Relaxed structures from a DFT study of SiMe2(NMe2)2 adsorbed on Ir(111), with a quarter layer of O in fcc hollows (2×2)

They can include metastable forms and reference structures, such as a clean host or a free molecule. Learned potentials proposed many of the starting structures, and made any amorphous part.

A slab (C6H18Ir64N2O4Si), relaxed in r2SCAN+rVV10 with the first 32 atoms held:
95
Lattice="10.8437 0 0 -5.4218 9.3909 0 0 0 29" pbc="T T F"
Ir 0 1.565 5
Ir 2.711 1.565 5
Ir 5.422 1.565 5
Ir 8.133 1.565 5
Ir -1.355 3.913 5
Ir 1.355 3.913 5
Ir 4.066 3.913 5
Ir 6.777 3.913 5
Ir -2.711 6.261 5
Ir 0 6.261 5
Ir 2.711 6.261 5
Ir 5.422 6.261 5
Ir -4.066 8.608 5
Ir -1.355 8.608 5
Ir 1.355 8.608 5
Ir 4.066 8.608 5
Ir 1.355 0.783 7.213
Ir 4.066 0.783 7.213
Ir 6.777 0.783 7.213
Ir 9.488 0.783 7.213
Ir 0 3.13 7.213
Ir 2.711 3.13 7.213
Ir 5.422 3.13 7.213
Ir 8.133 3.13 7.213
Ir -1.355 5.478 7.213
Ir 1.355 5.478 7.213
Ir 4.066 5.478 7.213
Ir 6.777 5.478 7.213
Ir -2.711 7.826 7.213
Ir 0 7.826 7.213
Ir 2.711 7.826 7.213
Ir 5.422 7.826 7.213
Ir -1.352 2.349 9.384
Ir 1.359 2.346 9.404
Ir 4.069 2.349 9.38
Ir 6.781 2.345 9.397
Ir -2.702 4.691 9.386
Ir -0.004 4.69 9.395
Ir 2.717 4.692 9.376
Ir 5.422 4.692 9.38
Ir -4.061 7.044 9.383
Ir -1.35 7.04 9.405
Ir 1.359 7.049 9.395
Ir 4.07 7.04 9.404
Ir -5.413 9.386 9.379
Ir -2.709 9.386 9.383
Ir 0.009 9.385 9.386
Ir 2.711 9.387 9.384
Ir 0.068 1.587 11.624
Ir 2.664 1.594 11.636
Ir 5.468 1.605 11.621
Ir 8.068 1.603 11.614
Ir -1.355 3.904 11.595
Ir 1.367 3.852 11.632
Ir 4.068 3.912 11.559
Ir 6.766 3.853 11.621
Ir -2.659 6.296 11.632
Ir -0.054 6.292 11.632
Ir 2.769 6.281 11.632
Ir 5.373 6.286 11.636
Ir -1.359 8.546 11.632
Ir 4.082 8.538 11.624
Ir -4.062 8.606 11.559
Ir 1.364 8.613 11.594
O 9.48 0.786 12.831
O 4.076 0.783 12.861
O 1.352 5.481 12.861
O 6.783 5.47 12.86
H -1.396 3.645 13.444
H 1.573 8.775 13.441
H 5.837 0.215 14.539
H 0.239 1.853 14.51
H 6.177 2.701 14.466
C -1.676 3.812 14.585
H 8.164 4.229 14.558
H 3.981 8.305 14.556
C 1.269 8.935 14.578
H -0.932 4.561 14.877
H 0.976 7.92 14.863
N 7.775 0.032 15.317
N 9.278 2.615 15.303
C -0.193 2.163 15.471
C 6.357 2.589 15.54
C 3.424 8.452 15.49
H 3.011 7.484 15.793
Si 7.926 1.677 15.912
H 0.428 2.969 15.877
H 5.498 2.066 15.967
H 6.382 3.59 15.978
H -0.144 1.314 16.152
H 4.124 8.781 16.257
C 8.235 1.51 17.746
H 9.17 0.998 17.98
H 7.427 0.949 18.22
H 8.285 2.499 18.207

A slab (C6H18Ir64N2O4Si), relaxed in r2SCAN+rVV10 with the first 32 atoms held:
95
Lattice="10.8437 0 0 -5.4218 9.3909 0 0 0 29" pbc="T T F"
Ir 0 1.565 5
Ir 2.711 1.565 5
Ir 5.422 1.565 5
Ir 8.133 1.565 5
Ir -1.355 3.913 5
Ir 1.355 3.913 5
Ir 4.066 3.913 5
Ir 6.777 3.913 5
Ir -2.711 6.261 5
Ir 0 6.261 5
Ir 2.711 6.261 5
Ir 5.422 6.261 5
Ir -4.066 8.608 5
Ir -1.355 8.608 5
Ir 1.355 8.608 5
Ir 4.066 8.608 5
Ir 1.355 0.783 7.213
Ir 4.066 0.783 7.213
Ir 6.777 0.783 7.213
Ir 9.488 0.783 7.213
Ir 0 3.13 7.213
Ir 2.711 3.13 7.213
Ir 5.422 3.13 7.213
Ir 8.133 3.13 7.213
Ir -1.355 5.478 7.213
Ir 1.355 5.478 7.213
Ir 4.066 5.478 7.213
Ir 6.777 5.478 7.213
Ir -2.711 7.826 7.213
Ir 0 7.826 7.213
Ir 2.711 7.826 7.213
Ir 5.422 7.826 7.213
Ir 1.36 2.347 9.402
Ir 4.071 2.348 9.382
Ir 6.782 2.346 9.396
Ir -1.35 2.351 9.379
Ir -2.703 4.692 9.379
Ir 0 4.693 9.38
Ir 2.722 4.69 9.39
Ir 5.42 4.693 9.391
Ir -4.064 7.045 9.383
Ir -1.35 7.04 9.402
Ir 1.36 7.048 9.397
Ir 4.068 7.04 9.405
Ir -5.416 9.385 9.381
Ir -2.713 9.384 9.379
Ir 0.006 9.386 9.377
Ir 2.71 9.386 9.393
Ir 0.049 1.593 11.636
Ir 2.646 1.591 11.617
Ir 5.491 1.606 11.606
Ir 8.089 1.605 11.62
Ir 1.352 3.848 11.634
Ir -1.352 3.911 11.56
Ir 4.073 3.901 11.591
Ir 6.791 3.855 11.624
Ir -2.661 6.287 11.636
Ir -0.059 6.282 11.632
Ir 2.766 6.289 11.634
Ir 5.368 6.295 11.636
Ir -1.369 8.536 11.624
Ir 4.07 8.547 11.633
Ir -4.066 8.607 11.561
Ir 1.347 8.614 11.596
O 4.085 0.789 12.823
O 9.48 0.782 12.858
O 1.357 5.476 12.858
O 6.774 5.475 12.858
H 1.121 8.732 13.431
H 4.319 3.599 13.529
H 7.05 0.758 14.43
H 2.4 0.654 14.518
H 6.79 3.232 14.531
H 3.017 3.037 14.618
C 4.04 3.403 14.642
H -0.704 7.197 14.56
C 1.266 9.133 14.553
H 2.055 8.456 14.899
H 4.086 4.406 15.082
N 4.943 2.5 15.254
N 0.075 9.027 15.263
C 6.268 3.057 15.481
C -0.351 7.655 15.495
C 2.677 0.619 15.573
Si 4.48 0.944 15.874
H 0.481 7.051 15.873
H 6.201 4.017 16.005
H -3.02 9.023 15.953
H 2.068 1.348 16.115
H 6.873 2.379 16.084
H -1.164 7.617 16.221
C 4.79 0.945 17.72
H 5.823 1.205 17.959
H 4.136 1.663 18.222
H -0.825 9.35 18.151

A slab (C6H18Ir64N2O4Si), relaxed in r2SCAN+rVV10 with the first 32 atoms held:
95
Lattice="10.8437 0 0 -5.4218 9.3909 0 0 0 29" pbc="T T F"
Ir 0 1.565 5
Ir 2.711 1.565 5
Ir 5.422 1.565 5
Ir 8.133 1.565 5
Ir -1.355 3.913 5
Ir 1.355 3.913 5
Ir 4.066 3.913 5
Ir 6.777 3.913 5
Ir -2.711 6.261 5
Ir 0 6.261 5
Ir 2.711 6.261 5
Ir 5.422 6.261 5
Ir -4.066 8.608 5
Ir -1.355 8.608 5
Ir 1.355 8.608 5
Ir 4.066 8.608 5
Ir 1.355 0.783 7.213
Ir 4.066 0.783 7.213
Ir 6.777 0.783 7.213
Ir 9.488 0.783 7.213
Ir 0 3.13 7.213
Ir 2.711 3.13 7.213
Ir 5.422 3.13 7.213
Ir 8.133 3.13 7.213
Ir -1.355 5.478 7.213
Ir 1.355 5.478 7.213
Ir 4.066 5.478 7.213
Ir 6.777 5.478 7.213
Ir -2.711 7.826 7.213
Ir 0 7.826 7.213
Ir 2.711 7.826 7.213
Ir 5.422 7.826 7.213
Ir -1.349 2.348 9.384
Ir 1.36 2.344 9.404
Ir 6.781 2.345 9.404
Ir 4.069 2.351 9.386
Ir -2.703 4.691 9.378
Ir 0.001 4.691 9.384
Ir 2.718 4.69 9.38
Ir 5.422 4.692 9.382
Ir -4.062 7.046 9.392
Ir -1.353 7.042 9.401
Ir 1.358 7.045 9.381
Ir 4.072 7.042 9.397
Ir -5.414 9.386 9.386
Ir -2.713 9.386 9.397
Ir 0.006 9.387 9.377
Ir 2.711 9.387 9.38
Ir 0.053 1.609 11.63
Ir 2.657 1.606 11.634
Ir 5.476 1.594 11.637
Ir 8.075 1.595 11.636
Ir 6.782 3.844 11.632
Ir -1.354 3.912 11.56
Ir 1.358 3.855 11.635
Ir 4.071 3.916 11.571
Ir -2.646 6.283 11.622
Ir -0.052 6.292 11.635
Ir 2.76 6.292 11.618
Ir 5.356 6.29 11.621
Ir -1.348 8.544 11.629
Ir 4.058 8.542 11.621
Ir -4.069 8.605 11.6
Ir 1.356 8.607 11.559
O 9.487 0.776 12.847
O 6.774 5.48 12.839
O 4.06 0.779 12.852
O 1.358 5.483 12.855
H -4.211 8.608 13.385
H 4.497 4.516 14.117
H 2.854 7.836 14.203
H -3.831 7.177 14.432
C -3.944 8.251 14.532
H 0.264 1.242 14.713
H 3.134 5.506 14.657
H -2.999 8.783 14.67
C 4.05 5.025 14.995
H 6.726 4.848 15.299
C 2.937 8.092 15.263
H 2.801 9.174 15.339
N -4.958 8.646 15.378
C 0.419 0.686 15.646
N 4.971 5.978 15.57
H 3.787 4.237 15.716
H 2.113 7.61 15.795
Si 4.578 7.598 15.97
H 1.355 1.025 16.1
C 6.168 5.349 16.1
H -0.403 0.924 16.319
H 6.827 6.089 16.559
H 5.92 4.598 16.863
C 4.579 7.865 17.822
H 4.394 8.904 18.103
H 3.791 7.258 18.276
H 5.53 7.566 18.269

A slab (C6H18Ir64N2O4Si), relaxed in r2SCAN+rVV10 with the first 32 atoms held:
95
Lattice="10.8437 0 0 -5.4218 9.3909 0 0 0 29" pbc="T T F"
Ir 0 1.565 5
Ir 2.711 1.565 5
Ir 5.422 1.565 5
Ir 8.133 1.565 5
Ir -1.355 3.913 5
Ir 1.355 3.913 5
Ir 4.066 3.913 5
Ir 6.777 3.913 5
Ir -2.711 6.261 5
Ir 0 6.261 5
Ir 2.711 6.261 5
Ir 5.422 6.261 5
Ir -4.066 8.608 5
Ir -1.355 8.608 5
Ir 1.355 8.608 5
Ir 4.066 8.608 5
Ir 1.355 0.783 7.213
Ir 4.066 0.783 7.213
Ir 6.777 0.783 7.213
Ir 9.488 0.783 7.213
Ir 0 3.13 7.213
Ir 2.711 3.13 7.213
Ir 5.422 3.13 7.213
Ir 8.133 3.13 7.213
Ir -1.355 5.478 7.213
Ir 1.355 5.478 7.213
Ir 4.066 5.478 7.213
Ir 6.777 5.478 7.213
Ir -2.711 7.826 7.213
Ir 0 7.826 7.213
Ir 2.711 7.826 7.213
Ir 5.422 7.826 7.213
Ir 2.707 0 9.364
Ir 1.357 2.346 9.389
Ir -1.353 2.358 9.408
Ir 4.072 2.352 9.374
Ir 6.782 2.351 9.403
Ir -2.685 4.685 9.405
Ir 0 4.704 9.446
Ir 2.713 4.692 9.372
Ir 5.423 4.689 9.375
Ir -4.063 7.042 9.368
Ir -1.351 7.036 9.434
Ir 1.351 7.04 9.405
Ir 4.073 7.037 9.382
Ir -5.419 9.389 9.364
Ir 0.009 9.386 9.367
Ir 2.709 9.388 9.373
Ir -4.075 8.611 11.546
Ir 1.353 8.618 11.544
Ir 0.061 1.575 11.606
Ir 2.67 1.584 11.627
Ir 5.463 1.598 11.627
Ir 8.055 1.607 11.627
Ir 1.376 3.78 11.608
Ir 4.067 3.913 11.556
Ir 6.772 3.865 11.62
Ir -2.715 6.296 11.603
Ir 2.817 6.31 11.605
Ir 5.366 6.294 11.619
Ir 4.064 8.527 11.611
Ir -1.383 8.612 11.575
Ir -1.324 3.909 11.721
Ir -0.148 6.365 11.796
O 1.403 5.45 12.713
O 9.467 0.739 12.803
O 4.062 0.812 12.884
O 6.731 5.496 12.869
H -1.792 8.292 14.088
H 0.491 8.644 14.113
H 0.488 2.415 14.247
H 7.806 2.978 14.242
N -1.113 3.835 14.229
N -0.376 6.725 14.191
H 1.668 7.314 14.214
H -2.501 6.702 14.381
H 9.723 1.742 14.528
H 2.065 4.044 14.515
H 7.805 4.713 14.535
C -1.655 7.347 14.614
C 0.702 7.67 14.566
C -0.471 2.585 14.734
C 8.336 3.79 14.745
Si -0.148 5.14 15.027
C 1.627 4.647 15.309
H 2.254 5.534 15.419
H -1.634 7.558 15.687
H 0.739 7.806 15.656
H -0.323 2.644 15.821
H 8.331 3.594 15.822
H 1.685 4.086 16.246
C -0.831 5.364 16.762
H -1.884 5.631 16.825
H -0.683 4.444 17.333
H -0.254 6.142 17.27

A slab (C6H18Ir64N2O4Si), relaxed in rev-vdW-DF2 with the first 32 atoms held:
95
Lattice="10.9141 0 0 -5.4571 9.4519 0 0 0 29.1885" pbc="T T F"
Ir 0 1.575 5.033
Ir 2.729 1.575 5.033
Ir 5.457 1.575 5.033
Ir 8.186 1.575 5.033
Ir -1.364 3.938 5.033
Ir 1.364 3.938 5.033
Ir 4.092 3.938 5.033
Ir 6.821 3.938 5.033
Ir -2.729 6.302 5.033
Ir 0 6.302 5.033
Ir 2.729 6.302 5.033
Ir 5.457 6.302 5.033
Ir -4.092 8.664 5.033
Ir -1.364 8.664 5.033
Ir 1.364 8.664 5.033
Ir 4.092 8.664 5.033
Ir 1.364 0.788 7.26
Ir 4.092 0.788 7.26
Ir 6.821 0.788 7.26
Ir 9.55 0.788 7.26
Ir 0 3.15 7.26
Ir 2.729 3.15 7.26
Ir 5.457 3.15 7.26
Ir 8.186 3.15 7.26
Ir -1.364 5.514 7.26
Ir 1.364 5.514 7.26
Ir 4.092 5.514 7.26
Ir 6.821 5.514 7.26
Ir -2.729 7.877 7.26
Ir 0 7.877 7.26
Ir 2.729 7.877 7.26
Ir 5.457 7.877 7.26
Ir -1.362 2.365 9.445
Ir 4.095 2.364 9.442
Ir -2.721 4.722 9.447
Ir 2.733 4.723 9.439
Ir 5.457 4.723 9.442
Ir -4.088 7.089 9.445
Ir -5.45 9.448 9.44
Ir -2.726 9.448 9.445
Ir 0.007 9.447 9.447
Ir 2.728 9.449 9.445
Ir 1.368 2.362 9.472
Ir 6.824 2.361 9.464
Ir -0.004 4.721 9.456
Ir -1.359 7.086 9.472
Ir 1.367 7.095 9.456
Ir 4.096 7.086 9.471
Ir 4.093 3.938 11.634
Ir -4.09 8.662 11.634
Ir 0.061 1.595 11.697
Ir 2.685 1.602 11.71
Ir 5.499 1.613 11.693
Ir 8.126 1.609 11.686
Ir -1.364 3.93 11.667
Ir 1.374 3.883 11.704
Ir 6.809 3.883 11.693
Ir -2.681 6.334 11.704
Ir -0.049 6.33 11.705
Ir 2.781 6.32 11.704
Ir 5.412 6.325 11.71
Ir -1.369 8.607 11.704
Ir 4.106 8.601 11.697
Ir 1.372 8.668 11.667
O 9.54 0.793 12.927
O 4.103 0.786 12.953
O 1.36 5.516 12.955
O 6.828 5.505 12.953
H -1.44 3.679 13.565
H 1.552 8.858 13.563
H 0.247 1.849 14.642
H 6.23 2.7 14.601
H 5.877 0.197 14.723
C -1.684 3.835 14.721
H 8.221 4.26 14.725
H 3.992 8.323 14.653
C 1.292 8.988 14.72
H -0.929 4.587 15.008
H 1.018 7.957 15.003
N 7.851 0.028 15.444
N 9.355 2.632 15.441
C -0.18 2.185 15.605
C 3.471 8.509 15.611
C 6.416 2.592 15.682
H 0.447 3.009 15.986
H 3.066 7.546 15.97
Si 7.997 1.68 16.052
H 5.556 2.065 16.121
H 6.442 3.601 16.121
H -0.12 1.349 16.314
H 4.211 8.864 16.34
C 8.306 1.505 17.895
H 9.239 0.973 18.129
H 7.482 0.948 18.366
H 8.367 2.498 18.364

A slab (C6H18Ir64N2O4Si), relaxed in vdW-DF2 with the first 32 atoms held:
95
Lattice="11.2731 0 0 -5.6365 9.7628 0 0 0 30.1484" pbc="T T F"
Ir 0 1.627 5.198
Ir 2.818 1.627 5.198
Ir 5.637 1.627 5.198
Ir 8.455 1.627 5.198
Ir -1.409 4.068 5.198
Ir 1.409 4.068 5.198
Ir 4.227 4.068 5.198
Ir 7.045 4.068 5.198
Ir -2.818 6.509 5.198
Ir 0 6.509 5.198
Ir 2.818 6.509 5.198
Ir 5.637 6.509 5.198
Ir -4.227 8.949 5.198
Ir -1.409 8.949 5.198
Ir 1.409 8.949 5.198
Ir 4.227 8.949 5.198
Ir 1.409 0.814 7.499
Ir 4.227 0.814 7.499
Ir 7.045 0.814 7.499
Ir 9.864 0.814 7.499
Ir 0 3.254 7.499
Ir 2.818 3.254 7.499
Ir 5.637 3.254 7.499
Ir 8.455 3.254 7.499
Ir -1.409 5.695 7.499
Ir 1.409 5.695 7.499
Ir 4.227 5.695 7.499
Ir 7.045 5.695 7.499
Ir -2.818 8.136 7.499
Ir 0 8.136 7.499
Ir 2.818 8.136 7.499
Ir 5.637 8.136 7.499
Ir -1.407 2.442 9.746
Ir 4.228 2.441 9.742
Ir -2.81 4.877 9.745
Ir 2.825 4.878 9.737
Ir 5.636 4.88 9.742
Ir -4.224 7.322 9.746
Ir -5.629 9.758 9.741
Ir -2.817 9.76 9.746
Ir 0.008 9.757 9.745
Ir 2.818 9.76 9.747
Ir 1.41 2.441 9.772
Ir 7.045 2.441 9.762
Ir -0.003 4.877 9.755
Ir -1.407 7.321 9.772
Ir 1.411 7.327 9.756
Ir 4.228 7.321 9.771
Ir -1.408 4.059 12.029
Ir 4.228 4.068 12.005
Ir -4.225 8.947 12.006
Ir 1.417 8.953 12.029
Ir 0.107 1.677 12.105
Ir 2.731 1.682 12.119
Ir 5.714 1.689 12.097
Ir 8.341 1.693 12.088
Ir 1.417 3.963 12.114
Ir 7.031 3.971 12.097
Ir -2.733 6.564 12.112
Ir -0.101 6.566 12.115
Ir 2.914 6.553 12.113
Ir 5.546 6.556 12.118
Ir -1.415 8.846 12.112
Ir 4.239 8.831 12.104
O 9.85 0.82 13.225
O 4.236 0.813 13.273
O 1.403 5.699 13.264
O 7.05 5.687 13.275
H -1.57 3.79 14.211
H 1.555 9.205 14.172
H 0.069 1.894 15.208
H 4.032 8.735 15.191
H 6.072 0.241 15.303
H 6.383 2.775 15.27
C -1.846 3.921 15.308
H 8.416 4.321 15.317
C 1.298 9.34 15.278
H 1.005 8.337 15.61
H -1.145 4.681 15.676
N 8.051 0.083 16.034
N 9.547 2.688 16.047
C -0.33 2.231 16.174
C 3.517 8.871 16.151
C 6.589 2.652 16.336
H 0.306 3.048 16.536
H 3.129 7.896 16.468
Si 8.194 1.732 16.674
H 5.744 2.117 16.779
H 6.619 3.647 16.787
H -0.253 1.403 16.879
H 4.25 9.201 16.887
C 8.503 1.539 18.53
H 9.43 1.007 18.755
H 7.685 0.982 18.996
H 8.565 2.521 19.009
